Relaxed structures from a DFT study of Si substituting for Ni at the (101) twin boundary in MnP-type NiSi

They can include metastable forms and reference structures, such as a clean host or a free molecule. Learned potentials proposed many of the starting structures, and made any amorphous part.

A periodic cell (111 Ni and 113 Si atoms), relaxed in r2SCAN with the first 40 atoms held:
224
Lattice="6.6893 7.5588 0 -6.6893 7.5588 0 0 0 26.6576" pbc="T T T"
Si -4.18 5.128 0.208
Si 2.509 5.129 0.208
Si -0.836 4.463 0.3
Ni -2.244 6.385 0.345
Ni 0.572 6.385 0.345
Ni 4.445 6.385 0.345
Si -0.836 12.023 0.3
Ni 0.572 13.943 0.345
Ni -2.636 4.137 1.7
Ni 0.964 4.137 1.699
Ni -2.636 11.696 1.7
Ni 0.964 11.696 1.699
Si 0.841 1.821 1.822
Ni -4.182 7.773 1.778
Ni 2.507 7.773 1.778
Si -2.514 9.378 1.822
Si 0.841 9.38 1.822
Si 4.175 9.378 1.822
Ni -0.835 7.816 1.908
Ni 5.854 7.816 1.908
Ni -0.835 4.036 24.75
Ni -0.835 11.595 24.75
Si -2.514 5.599 24.836
Si 0.841 5.6 24.835
Si 4.175 5.599 24.836
Si 0.841 13.159 24.835
Ni 2.507 3.994 24.88
Ni 2.507 11.553 24.88
Ni -5.725 7.917 24.958
Ni -2.636 7.916 24.958
Ni 0.964 7.916 24.958
Ni 4.053 7.916 24.958
Ni -2.244 2.605 26.313
Ni 0.572 2.605 26.313
Ni -2.244 10.165 26.313
Ni 0.572 10.164 26.313
Si -0.836 8.243 26.357
Si 5.853 8.243 26.357
Si -4.18 8.908 26.449
Si 2.509 8.908 26.449
Si -2.507 6.302 2.583
Si 0.833 6.301 2.583
Si 4.182 6.302 2.585
Si 0.83 13.86 2.583
Si -0.834 4.364 3.189
Si -0.836 11.924 3.192
Si 2.508 4.4 3.314
Si 2.506 11.959 3.312
Si -4.183 8.857 3.825
Si 2.506 8.859 3.83
Si -0.836 1.299 3.887
Si -0.837 8.857 3.882
Ni -2.505 2.862 4.022
Ni 0.832 2.861 4.028
Ni -2.505 10.42 4.024
Ni 0.828 10.42 4.029
Ni -4.183 6.603 4.13
Ni -0.836 6.567 4.135
Ni 2.505 6.606 4.133
Ni -0.837 14.129 4.139
Ni -2.514 8.2 5.443
Ni -0.83 4.353 5.494
Ni 2.509 4.357 5.542
Ni -5.843 8.21 5.459
Ni 0.836 8.209 5.46
Ni 4.174 8.203 5.452
Ni -0.836 11.917 5.5
Ni 2.502 11.91 5.537
Si -2.508 5.929 5.67
Si 0.835 5.945 5.686
Si 4.182 5.942 5.683
Si 0.835 13.504 5.686
Si -2.507 2.846 6.287
Si 0.841 2.851 6.304
Si -2.507 10.403 6.289
Si 0.821 10.41 6.306
Si -4.175 8.486 7.025
Si -0.844 8.481 7.021
Si 2.508 8.474 7.028
Si 5.852 8.469 7.022
Si -4.191 5.381 7.642
Si -0.83 5.373 7.626
Si 2.511 5.391 7.644
Si -0.843 12.941 7.631
Ni -5.858 6.965 7.811
Ni -2.51 6.964 7.763
Ni 0.833 6.965 7.812
Ni 4.18 6.96 7.802
Ni -0.841 3.113 7.862
Ni 2.531 3.126 7.876
Ni -0.864 10.682 7.872
Ni 2.511 10.675 7.867
Ni -2.506 4.715 9.178
Ni 4.181 4.74 9.226
Ni 0.853 4.754 9.183
Ni 0.816 12.313 9.183
Ni -4.15 8.463 9.28
Ni -0.869 8.463 9.281
Ni 2.524 8.455 9.293
Ni 5.838 8.454 9.292
Si 0.838 2.45 9.411
Si 0.832 10.009 9.41
Si 4.181 10.021 9.476
Si -2.51 10.106 9.653
Si -2.509 6.902 9.979
Si 4.18 6.907 10.059
Si -5.804 6.972 10.099
Si 0.783 6.975 10.099
Si -4.205 5.012 10.718
Si -0.812 5.013 10.719
Si 2.535 5.001 10.79
Si -0.863 12.56 10.79
Ni 0.883 3.507 11.403
Si -4.139 9.501 11.444
Si -0.88 9.501 11.446
Ni 0.785 11.066 11.402
Si -0.819 1.984 11.47
Ni -2.509 3.579 11.488
Si 2.487 9.544 11.471
Ni -4.016 7.188 11.615
Ni -1.004 7.189 11.616
Ni 2.524 7.231 11.578
Ni 5.836 7.231 11.579
Ni -0.591 4.922 12.966
Ni 2.104 5.02 13.03
Si -5.804 6.9 13.011
Si 0.786 6.901 13.01
Ni 2.263 12.481 12.965
Ni -0.433 12.579 13.031
Si -2.51 6.156 13.103
Si 4.18 7.241 13.082
Si -2.509 11.899 13.234
Si 4.18 10.262 13.524
Si 0.817 3.102 13.618
Ni -4.548 8.742 13.642
Ni -0.472 8.741 13.644
Si -2.51 9.523 13.576
Si 0.855 10.659 13.616
Ni -0.678 1.174 13.667
Ni 2.349 8.732 13.667
Ni -0.931 3.447 15.049
Ni 2.697 3.447 14.976
Ni -1.025 11.006 14.974
Si -4.19 5.762 15.139
Si -0.829 5.76 15.141
Ni -2.508 7.383 15.059
Ni 2.601 11.007 15.051
Si 2.546 5.768 15.215
Ni -5.874 7.319 15.23
Ni 0.854 7.318 15.23
Si -0.877 13.326 15.217
Ni 4.18 7.374 15.253
Si -0.826 1.3 15.942
Si -4.188 8.826 15.892
Si -0.828 8.828 15.893
Si 2.497 8.858 15.942
Si 0.864 3.218 16.524
Si 0.806 10.778 16.525
Si -2.508 3.181 16.643
Si -2.507 10.727 16.665
Si -2.508 6.278 17.14
Si 0.838 6.275 17.218
Si 4.181 6.263 17.245
Si 0.833 13.834 17.217
Ni -0.833 4.719 17.348
Ni 2.506 12.279 17.348
Ni 2.504 4.699 17.375
Ni -2.507 8.523 17.443
Ni -0.831 12.258 17.376
Ni 0.852 1.006 17.464
Ni 4.182 8.539 17.491
Ni 0.819 8.565 17.465
Ni 0.844 3.209 18.833
Ni -4.172 6.921 18.778
Ni -0.846 6.917 18.783
Ni 2.498 6.923 18.804
Ni 5.861 6.92 18.81
Ni 0.823 10.768 18.833
Ni -2.509 3.207 18.871
Ni -2.509 10.77 18.882
Si -0.825 1.624 19.024
Si -4.175 9.182 19.015
Si -0.844 9.174 19.029
Si 2.495 9.191 19.012
Si -0.835 4.709 19.624
Si 2.501 4.721 19.645
Si -0.829 12.274 19.65
Si 2.507 12.274 19.619
Si -5.845 6.643 20.366
Si -2.507 6.636 20.362
Si 0.821 6.643 20.366
Si 4.182 6.646 20.369
Si 0.837 2.18 20.966
Si -2.507 9.733 20.983
Si 0.833 9.739 20.967
Si 4.182 9.729 20.979
Ni -4.178 8.147 21.117
Ni 2.504 8.152 21.117
Ni -2.514 4.435 21.2
Ni 0.833 4.439 21.203
Ni -0.837 8.149 21.159
Ni 5.859 8.152 21.158
Ni -2.514 11.999 21.209
Ni 0.85 11.999 21.203
Ni -0.836 2.796 22.52
Ni 2.506 2.834 22.526
Ni -0.836 10.358 22.52
Ni 2.507 10.39 22.526
Ni -5.854 6.647 22.634
Ni -2.505 6.646 22.631
Ni 0.826 6.647 22.634
Ni 4.184 6.648 22.635
Si -4.179 5.082 22.832
Si -0.841 5.082 22.776
Si 2.504 5.086 22.832
Si -0.834 12.645 22.776
Si -4.181 8.186 23.344
Si 2.506 8.184 23.344
Si -0.837 8.149 23.466
Si 5.854 8.148 23.465
Si 0.832 2.523 24.074
Si -2.506 10.084 24.074
Si 0.832 10.082 24.074
Si 4.184 10.082 24.074

A periodic cell (112 Ni and 112 Si atoms), relaxed in r2SCAN with the first 40 atoms held:
224
Lattice="6.6893 7.5588 0 -6.6893 7.5588 0 0 0 26.6576" pbc="T T T"
Si -4.18 5.128 0.208
Si 2.509 5.129 0.208
Si -0.836 4.463 0.3
Ni -2.244 6.385 0.345
Ni 0.572 6.385 0.345
Ni 4.445 6.385 0.345
Si -0.836 12.023 0.3
Ni 0.572 13.943 0.345
Ni -2.636 4.137 1.7
Ni 0.964 4.137 1.699
Ni -2.636 11.696 1.7
Ni 0.964 11.696 1.699
Si 0.841 1.821 1.822
Ni -4.182 7.773 1.778
Ni 2.507 7.773 1.778
Si -2.514 9.378 1.822
Si 0.841 9.38 1.822
Si 4.175 9.378 1.822
Ni -0.835 7.816 1.908
Ni 5.854 7.816 1.908
Ni -0.835 4.036 24.75
Ni -0.835 11.595 24.75
Si -2.514 5.599 24.836
Si 0.841 5.6 24.835
Si 4.175 5.599 24.836
Si 0.841 13.159 24.835
Ni 2.507 3.994 24.88
Ni 2.507 11.553 24.88
Ni -5.725 7.917 24.958
Ni -2.636 7.916 24.958
Ni 0.964 7.916 24.958
Ni 4.053 7.916 24.958
Ni -2.244 2.605 26.313
Ni 0.572 2.605 26.313
Ni -2.244 10.165 26.313
Ni 0.572 10.164 26.313
Si -0.836 8.243 26.357
Si 5.853 8.243 26.357
Si -4.18 8.908 26.449
Si 2.509 8.908 26.449
Si -2.507 6.305 2.58
Si 0.835 6.303 2.582
Si 4.182 6.304 2.584
Si 0.828 13.862 2.583
Si -0.834 4.369 3.183
Si -0.837 11.929 3.194
Si 2.508 4.406 3.315
Si 2.506 11.964 3.307
Si -4.182 8.864 3.823
Si 2.505 8.864 3.828
Si -0.835 1.304 3.885
Si -0.838 8.864 3.878
Ni -2.505 2.868 4.014
Ni 0.832 2.868 4.024
Ni -2.506 10.429 4.022
Ni 0.827 10.427 4.025
Ni -4.184 6.61 4.125
Ni -0.836 6.574 4.13
Ni 2.506 6.612 4.134
Ni -0.839 14.136 4.14
Ni -2.514 8.219 5.438
Ni 4.174 8.211 5.446
Ni -0.832 4.365 5.484
Ni 2.508 4.375 5.544
Ni -5.839 8.223 5.457
Ni 0.832 8.223 5.458
Ni -0.835 11.934 5.503
Ni 2.504 11.922 5.528
Si -2.508 5.944 5.657
Si 0.832 5.958 5.681
Si 4.182 5.956 5.696
Si 0.838 13.517 5.681
Si -2.507 2.852 6.275
Si 0.841 2.868 6.299
Si -2.507 10.427 6.289
Si 0.823 10.427 6.3
Si -4.171 8.517 7.025
Si -0.848 8.511 7.021
Si 2.508 8.484 7.023
Si 5.851 8.479 7.017
Si -4.184 5.396 7.626
Si -0.838 5.389 7.61
Si -0.84 12.967 7.644
Si 2.508 5.417 7.657
Ni -2.511 6.991 7.741
Ni -0.848 3.127 7.845
Ni -5.843 6.987 7.798
Ni 0.819 6.988 7.798
Ni 4.181 6.976 7.818
Ni 2.529 3.158 7.874
Ni -0.862 10.713 7.87
Ni 2.517 10.688 7.85
Ni -2.506 4.731 9.152
Ni 0.825 4.784 9.17
Ni 4.181 4.786 9.249
Ni 0.843 12.342 9.17
Ni -4.128 8.527 9.281
Ni -0.892 8.527 9.282
Ni 2.513 8.46 9.28
Ni 5.849 8.46 9.28
Si 0.828 2.478 9.403
Si 0.841 10.035 9.402
Si 4.18 10.018 9.447
Si -2.51 10.169 9.662
Si -2.509 6.92 9.948
Si 4.18 6.936 10.108
Si -5.767 7 10.077
Si 0.746 7.002 10.077
Si -4.178 5.06 10.723
Si -0.84 5.06 10.724
Si 2.49 5.034 10.807
Si -0.819 12.594 10.807
Ni 0.836 3.539 11.376
Ni -2.511 3.569 11.431
Ni 0.833 11.097 11.376
Si -0.82 1.982 11.467
Si 2.487 9.54 11.466
Si -4.137 9.59 11.484
Si -0.883 9.588 11.483
Ni 2.453 7.246 11.566
Ni 5.906 7.246 11.568
Ni -3.992 7.256 11.587
Ni -1.028 7.256 11.588
Ni -4.328 4.935 12.969
Ni -0.691 4.934 12.969
Ni 1.939 5.027 13.034
Si -5.732 6.968 13.002
Si 0.713 6.968 13.002
Si 4.179 7.091 12.986
Ni -0.271 12.585 13.034
Si -2.51 6.42 13.161
Si -2.509 10.322 13.422
Si 4.18 10.368 13.492
Si 0.796 3.013 13.558
Ni -4.273 8.783 13.648
Ni -0.746 8.783 13.648
Si 0.877 10.572 13.558
Ni -0.763 1.158 13.655
Ni 2.435 8.716 13.655
Ni 4.179 5.003 13.896
Ni -0.93 3.412 15.048
Ni 2.547 3.442 15.037
Ni -0.876 11.002 15.035
Ni 2.602 10.971 15.049
Si -4.162 5.724 15.152
Si -0.859 5.723 15.153
Si 2.465 5.737 15.23
Ni -5.82 7.328 15.203
Ni -2.51 7.348 15.191
Ni 0.8 7.328 15.203
Ni 4.18 7.294 15.21
Si -0.796 13.295 15.232
Si -0.838 1.239 15.915
Si -4.173 8.849 15.904
Si 2.509 8.798 15.915
Si -0.845 8.851 15.903
Si -2.508 3.14 16.642
Si 0.822 3.178 16.555
Si 0.848 10.737 16.555
Si -2.507 10.752 16.614
Si 4.181 6.227 17.245
Si -2.508 6.254 17.195
Si 0.817 6.269 17.21
Si 0.854 13.829 17.21
Ni -0.832 4.687 17.367
Ni 2.473 4.689 17.387
Ni -0.801 12.248 17.388
Ni 2.504 12.247 17.367
Ni 0.845 0.983 17.469
Ni -2.507 8.529 17.467
Ni 0.824 8.542 17.468
Ni 4.182 8.497 17.482
Ni 0.83 3.191 18.85
Ni -4.173 6.909 18.795
Ni -0.845 6.906 18.799
Ni 2.498 6.908 18.808
Ni 5.861 6.905 18.814
Ni 0.836 10.75 18.85
Ni -2.51 3.193 18.875
Ni -2.509 10.76 18.863
Si -0.835 1.604 19.026
Si -4.179 9.177 19.013
Si -0.841 9.169 19.027
Si 2.503 9.17 19.012
Si -0.836 4.7 19.637
Si 2.499 4.703 19.646
Si 2.508 12.264 19.633
Si -0.828 12.256 19.652
Si -5.848 6.631 20.372
Si -2.506 6.63 20.371
Si 0.824 6.631 20.372
Si 4.182 6.63 20.368
Si 0.837 2.167 20.972
Si -2.507 9.727 20.978
Si 0.834 9.726 20.972
Si 4.182 9.718 20.98
Ni -4.177 8.141 21.12
Ni 2.506 8.138 21.12
Ni -2.514 4.426 21.206
Ni 0.834 4.427 21.21
Ni -0.839 8.143 21.162
Ni 5.857 8.139 21.162
Ni -2.514 11.989 21.209
Ni 0.849 11.986 21.21
Ni -0.837 2.789 22.52
Ni -4.183 10.388 22.527
Ni -0.837 10.353 22.521
Ni 2.508 10.383 22.526
Ni -5.855 6.643 22.638
Ni -2.505 6.643 22.635
Ni 0.827 6.643 22.638
Ni 4.185 6.642 22.635
Si -4.179 5.078 22.833
Si -0.84 5.078 22.777
Si 2.506 5.081 22.832
Si -0.835 12.64 22.776
Si -4.181 8.183 23.346
Si 2.508 8.179 23.346
Si -0.838 8.147 23.468
Si 5.853 8.145 23.467
Si 0.832 2.522 24.074
Si -2.506 10.083 24.075
Si 0.832 10.081 24.074
Si 4.183 10.081 24.075

A periodic cell (111 Ni and 113 Si atoms), relaxed in r2SCAN with the first 40 atoms held:
224
Lattice="6.6893 7.5588 0 -6.6893 7.5588 0 0 0 26.6576" pbc="T T T"
Si -4.18 5.128 0.208
Si 2.509 5.129 0.208
Si -0.836 4.463 0.3
Ni -2.244 6.385 0.345
Ni 0.572 6.385 0.345
Ni 4.445 6.385 0.345
Si -0.836 12.023 0.3
Ni 0.572 13.943 0.345
Ni -2.636 4.137 1.7
Ni 0.964 4.137 1.699
Ni -2.636 11.696 1.7
Ni 0.964 11.696 1.699
Si 0.841 1.821 1.822
Ni -4.182 7.773 1.778
Ni 2.507 7.773 1.778
Si -2.514 9.378 1.822
Si 0.841 9.38 1.822
Si 4.175 9.378 1.822
Ni -0.835 7.816 1.908
Ni 5.854 7.816 1.908
Ni -0.835 4.036 24.75
Ni -0.835 11.595 24.75
Si -2.514 5.599 24.836
Si 0.841 5.6 24.835
Si 4.175 5.599 24.836
Si 0.841 13.159 24.835
Ni 2.507 3.994 24.88
Ni 2.507 11.553 24.88
Ni -5.725 7.917 24.958
Ni -2.636 7.916 24.958
Ni 0.964 7.916 24.958
Ni 4.053 7.916 24.958
Ni -2.244 2.605 26.313
Ni 0.572 2.605 26.313
Ni -2.244 10.165 26.313
Ni 0.572 10.164 26.313
Si -0.836 8.243 26.357
Si 5.853 8.243 26.357
Si -4.18 8.908 26.449
Si 2.509 8.908 26.449
Si -2.503 6.303 2.585
Si 0.831 6.301 2.583
Si 4.18 6.304 2.585
Si 0.832 13.863 2.584
Si -0.835 4.366 3.197
Si -0.836 11.929 3.189
Si 2.506 4.402 3.318
Si 2.507 11.965 3.312
Si -4.181 8.863 3.826
Si 2.506 8.861 3.825
Si -0.838 1.304 3.882
Si -0.835 8.861 3.881
Ni -2.507 2.866 4.023
Ni 0.831 2.864 4.029
Ni -2.504 10.425 4.023
Ni 0.83 10.428 4.021
Ni -4.18 6.612 4.131
Ni -0.831 6.572 4.142
Ni 2.501 6.608 4.136
Ni -0.839 14.136 4.136
Ni -0.83 4.364 5.508
Ni 2.504 4.363 5.549
Ni -5.848 8.222 5.459
Ni -2.509 8.212 5.455
Ni 0.842 8.216 5.452
Ni 4.171 8.212 5.455
Ni -0.83 11.929 5.496
Ni 2.502 11.929 5.538
Si -2.504 5.943 5.675
Si 4.179 5.944 5.674
Si 0.836 5.956 5.71
Si 0.835 13.522 5.683
Si -2.518 2.856 6.284
Si 0.833 2.86 6.306
Si -2.495 10.414 6.284
Si 0.832 10.416 6.289
Si -4.177 8.489 7.025
Si -0.825 8.487 7.024
Si 2.497 8.494 7.029
Si 5.849 8.484 7.021
Si -4.191 5.413 7.631
Si -0.829 5.388 7.647
Si -0.829 12.963 7.617
Si 2.498 5.395 7.66
Ni -5.856 6.996 7.823
Ni -2.499 6.981 7.78
Ni 0.834 6.969 7.844
Ni 4.169 6.981 7.779
Ni -0.872 3.138 7.87
Ni 2.544 3.14 7.876
Ni -0.835 10.696 7.86
Ni 2.505 10.7 7.865
Ni -2.546 4.748 9.182
Ni -2.467 12.306 9.182
Ni 0.835 12.335 9.18
Si 0.835 2.425 9.282
Ni 0.837 4.721 9.307
Ni -4.168 8.493 9.306
Ni -0.82 8.488 9.299
Ni 2.494 8.489 9.3
Ni 5.84 8.494 9.306
Si 0.835 10.056 9.443
Si -2.483 10.058 9.494
Si 4.156 10.06 9.494
Si -2.524 6.985 10.009
Si 4.198 6.985 10.008
Si -5.856 6.978 10.125
Si 0.836 6.993 10.149
Si -4.202 5.049 10.744
Si -0.955 5.15 10.717
Si 2.63 5.149 10.719
Si -0.815 12.61 10.745
Si 0.836 3.616 11.417
Ni 0.834 11.097 11.426
Si -0.94 1.923 11.507
Si -4.077 9.481 11.507
Si -0.826 9.534 11.51
Si 2.497 9.537 11.511
Ni -2.488 11.145 11.55
Ni -2.528 3.587 11.551
Ni -4.066 7.195 11.635
Ni -0.965 7.226 11.64
Ni 2.639 7.228 11.639
Ni 5.736 7.195 11.637
Ni -0.53 4.886 12.941
Ni 2.201 4.887 12.942
Si 0.837 6.875 13.041
Ni -0.594 12.501 12.989
Ni 2.264 12.502 12.988
Si -2.496 6.191 13.115
Si 4.165 6.191 13.116
Si -5.854 6.847 13.052
Si -2.482 10.003 13.541
Si 4.155 10.002 13.541
Si 0.837 10.655 13.634
Ni -0.587 1.18 13.667
Ni -4.429 8.738 13.667
Ni -0.566 8.73 13.678
Ni 2.239 8.73 13.678
Si 0.837 3.022 13.818
Ni -0.998 3.433 15.035
Ni 2.669 3.432 15.037
Ni -0.956 10.987 15.037
Ni 2.629 10.987 15.039
Si -0.838 5.736 15.15
Si 2.509 5.737 15.149
Ni -2.5 7.34 15.091
Ni 4.173 7.34 15.092
Si -4.182 5.745 15.154
Ni -5.854 7.318 15.238
Ni 0.835 7.294 15.239
Si -0.837 13.303 15.156
Si -0.846 1.255 15.918
Si -4.171 8.812 15.917
Si -0.829 8.819 15.917
Si 2.502 8.818 15.918
Si 0.836 3.201 16.535
Si 0.836 10.754 16.533
Si -2.521 3.154 16.66
Si -2.493 10.713 16.66
Si -2.511 6.264 17.158
Si 0.836 6.254 17.221
Si 4.185 6.265 17.158
Si 0.836 13.826 17.216
Ni -0.839 4.699 17.356
Ni 2.513 4.7 17.355
Ni -0.829 12.261 17.361
Ni 2.502 12.262 17.36
Ni 0.835 0.994 17.465
Ni -2.501 8.51 17.467
Ni 0.835 8.54 17.469
Ni 4.176 8.51 17.467
Ni 0.834 3.199 18.834
Ni -4.177 6.913 18.785
Ni -0.843 6.906 18.79
Ni 2.514 6.91 18.786
Ni 5.848 6.91 18.79
Ni 0.834 10.758 18.835
Ni -2.513 3.202 18.882
Ni -2.505 10.76 18.882
Si -0.837 1.611 19.025
Si -4.182 9.178 19.011
Si -0.833 9.166 19.027
Si 2.503 9.175 19.014
Si -0.835 4.704 19.631
Si 2.508 4.71 19.627
Si -0.832 12.266 19.634
Si 2.505 12.272 19.629
Si -5.857 6.639 20.36
Si -2.506 6.632 20.363
Si 0.833 6.637 20.358
Si 4.183 6.633 20.363
Si 0.836 2.172 20.967
Si -2.506 9.722 20.982
Si 0.836 9.732 20.968
Si 4.181 9.723 20.982
Ni -4.181 8.142 21.115
Ni 2.507 8.141 21.117
Ni -2.515 4.43 21.204
Ni 0.842 4.433 21.197
Ni -0.833 8.143 21.158
Ni 5.855 8.144 21.157
Ni -2.513 11.989 21.204
Ni 0.842 11.993 21.2
Ni -0.836 2.793 22.519
Ni -4.183 10.388 22.525
Ni -0.836 10.353 22.52
Ni 2.506 10.388 22.526
Ni -5.859 6.644 22.631
Ni -2.504 6.643 22.631
Ni 0.83 6.643 22.63
Ni 4.184 6.643 22.631
Si -4.182 5.081 22.83
Si -0.836 5.08 22.773
Si 2.507 5.08 22.829
Si -0.837 12.64 22.775
Si -4.182 8.181 23.343
Si 2.507 8.181 23.344
Si -0.836 8.146 23.465
Si 5.853 8.146 23.464
Si 0.832 2.522 24.073
Si -2.506 10.082 24.074
Si 0.832 10.081 24.074
Si 4.184 10.082 24.073

A periodic cell (111 Ni and 113 Si atoms), relaxed in r2SCAN with the first 40 atoms held:
224
Lattice="6.6893 7.5588 0 -6.6893 7.5588 0 0 0 26.6576" pbc="T T T"
Si -4.18 5.128 0.208
Si 2.509 5.129 0.208
Si -0.836 4.463 0.3
Ni -2.244 6.385 0.345
Ni 0.572 6.385 0.345
Ni 4.445 6.385 0.345
Si -0.836 12.023 0.3
Ni 0.572 13.943 0.345
Ni -2.636 4.137 1.7
Ni 0.964 4.137 1.699
Ni -2.636 11.696 1.7
Ni 0.964 11.696 1.699
Si 0.841 1.821 1.822
Ni -4.182 7.773 1.778
Ni 2.507 7.773 1.778
Si -2.514 9.378 1.822
Si 0.841 9.38 1.822
Si 4.175 9.378 1.822
Ni -0.835 7.816 1.908
Ni 5.854 7.816 1.908
Ni -0.835 4.036 24.75
Ni -0.835 11.595 24.75
Si -2.514 5.599 24.836
Si 0.841 5.6 24.835
Si 4.175 5.599 24.836
Si 0.841 13.159 24.835
Ni 2.507 3.994 24.88
Ni 2.507 11.553 24.88
Ni -5.725 7.917 24.958
Ni -2.636 7.916 24.958
Ni 0.964 7.916 24.958
Ni 4.053 7.916 24.958
Ni -2.244 2.605 26.313
Ni 0.572 2.605 26.313
Ni -2.244 10.165 26.313
Ni 0.572 10.164 26.313
Si -0.836 8.243 26.357
Si 5.853 8.243 26.357
Si -4.18 8.908 26.449
Si 2.509 8.908 26.449
Si -2.509 6.304 2.584
Si 0.833 6.304 2.582
Si 4.185 6.303 2.583
Si 0.831 13.86 2.584
Si -0.837 4.37 3.185
Si -0.837 11.927 3.195
Si 2.511 4.403 3.312
Si 2.506 11.963 3.315
Si -4.182 8.861 3.825
Si 2.509 8.862 3.823
Si -0.835 1.304 3.881
Si -0.839 8.859 3.881
Ni -2.505 2.867 4.019
Ni 0.831 2.868 4.018
Ni -2.504 10.423 4.024
Ni 0.829 10.424 4.022
Ni -4.186 6.608 4.136
Ni -0.837 6.571 4.133
Ni 2.511 6.609 4.13
Ni -0.837 14.132 4.14
Ni -5.848 8.214 5.449
Ni 0.843 8.209 5.445
Ni 4.179 8.213 5.447
Ni -0.837 4.363 5.489
Ni 2.514 4.362 5.538
Ni -2.517 8.211 5.453
Ni -0.833 11.927 5.505
Ni 2.505 11.928 5.545
Si -2.507 5.948 5.681
Si 0.838 5.939 5.67
Si 4.182 5.952 5.69
Si 0.833 13.514 5.697
Si -2.508 2.858 6.287
Si 0.836 2.856 6.285
Si -2.504 10.415 6.291
Si 0.828 10.412 6.286
Si -4.185 8.484 7.025
Si -0.837 8.484 7.012
Si 2.515 8.491 7.008
Si 5.853 8.483 7.016
Si -0.837 5.389 7.617
Si -0.832 12.956 7.641
Si -4.207 5.401 7.668
Si 2.532 5.386 7.657
Ni -5.863 6.981 7.817
Ni -2.511 6.98 7.797
Ni 0.844 6.976 7.765
Ni 4.181 6.977 7.815
Ni -0.834 3.128 7.854
Ni 2.513 3.129 7.864
Ni -0.834 10.691 7.861
Ni 2.493 10.697 7.853
Ni 0.836 4.742 9.169
Ni -2.514 4.773 9.164
Ni -2.441 12.337 9.214
Ni 0.779 12.322 9.248
Ni -4.179 8.484 9.286
Ni -0.824 8.492 9.28
Ni 2.501 8.471 9.267
Ni 5.848 8.49 9.28
Si -2.502 10.048 9.437
Si 4.17 10.043 9.41
Si 0.835 2.479 9.456
Si 0.844 10.054 9.463
Si 0.821 6.939 9.989
Si -5.87 6.963 10.083
Si -2.453 6.987 10.071
Si 4.136 6.975 10.098
Si -0.85 5.049 10.718
Si 2.525 5.046 10.715
Si -4.169 5.094 10.726
Si -0.826 12.613 11.009
Ni -2.54 3.546 11.394
Ni -2.526 11.12 11.414
Si -0.855 2.016 11.472
Ni 0.827 3.589 11.46
Si 2.546 9.481 11.456
Si -4.19 9.554 11.484
Si -0.858 9.552 11.485
Ni 0.902 11.086 11.52
Ni -0.713 7.222 11.616
Ni 2.342 7.2 11.612
Ni -4.155 7.263 11.564
Ni 5.828 7.29 11.559
Ni -1.063 4.925 12.966
Ni 2.668 4.924 12.969
Ni -3.883 4.984 12.993
Si 4.133 6.859 12.983
Si -5.854 7.196 13.039
Si 0.809 6.263 13.119
Si -2.477 6.855 13.056
Si 0.593 12.267 13.445
Si 0.832 2.779 13.523
Si 0.825 9.762 13.477
Si -2.531 3.066 13.592
Si -2.534 10.624 13.583
Ni -0.964 1.167 13.659
Ni -4.064 8.717 13.679
Ni -1.131 8.732 13.673
Ni 2.78 8.707 13.666
Ni -0.79 3.433 15.042
Ni 2.444 3.435 15.05
Ni -0.656 11.009 15
Ni 2.297 11.012 14.982
Si -0.852 5.748 15.139
Si 2.519 5.745 15.126
Ni 0.832 7.353 15.107
Si -4.187 5.768 15.215
Ni -2.519 7.327 15.243
Ni 4.24 7.258 15.183
Ni -5.862 7.371 15.247
Si -0.803 13.285 15.29
Si -0.849 1.296 15.927
Si -4.178 8.849 15.94
Si -0.836 8.819 15.92
Si 2.528 8.796 15.89
Si -2.559 3.201 16.526
Si -2.474 10.765 16.537
Si 0.824 3.175 16.62
Si 0.841 10.696 16.684
Si 0.833 6.253 17.15
Si -2.507 6.267 17.224
Si 4.169 6.256 17.229
Si 0.838 13.82 17.237
Ni 2.506 4.697 17.349
Ni -0.848 4.7 17.351
Ni 4.172 8.534 17.45
Ni -0.835 12.239 17.398
Ni 2.515 12.248 17.378
Ni 0.829 0.982 17.492
Ni 0.852 8.501 17.458
Ni -2.501 8.552 17.473
Ni -2.524 3.199 18.834
Ni -4.179 6.912 18.803
Ni -0.825 6.906 18.788
Ni 2.498 6.906 18.784
Ni 5.843 6.908 18.813
Ni -2.497 10.758 18.84
Ni 0.827 3.197 18.863
Ni 0.841 10.756 18.895
Si -0.855 1.614 19.022
Si -4.175 9.185 19.014
Si -0.829 9.163 19.03
Si 2.509 9.167 19.021
Si -4.174 4.715 19.649
Si -0.839 4.698 19.624
Si 2.505 4.7 19.62
Si -0.841 12.261 19.665
Si -5.86 6.636 20.372
Si -2.496 6.637 20.365
Si 0.832 6.627 20.366
Si 4.172 6.631 20.368
Si 0.834 2.163 20.976
Si -2.507 9.729 20.97
Si 0.836 9.72 20.992
Si 4.181 9.732 20.966
Ni -4.178 8.143 21.116
Ni 2.509 8.137 21.121
Ni -2.505 4.433 21.204
Ni 0.839 4.426 21.201
Ni -0.836 8.141 21.162
Ni 5.848 8.146 21.159
Ni -2.526 11.99 21.207
Ni 0.845 11.99 21.216
Ni -0.838 2.792 22.52
Ni -4.183 10.387 22.527
Ni -0.84 10.353 22.522
Ni 2.512 10.389 22.527
Ni -5.859 6.644 22.637
Ni -2.502 6.643 22.633
Ni 0.83 6.644 22.632
Ni 4.179 6.642 22.635
Si -4.178 5.083 22.833
Si -0.834 5.08 22.776
Si 2.503 5.079 22.832
Si -0.841 12.641 22.777
Si -4.18 8.181 23.344
Si 2.509 8.183 23.346
Si -0.838 8.147 23.468
Si 5.85 8.145 23.465
Si 0.831 2.522 24.073
Si -2.508 10.081 24.075
Si 0.832 10.082 24.073
Si 4.185 10.082 24.075
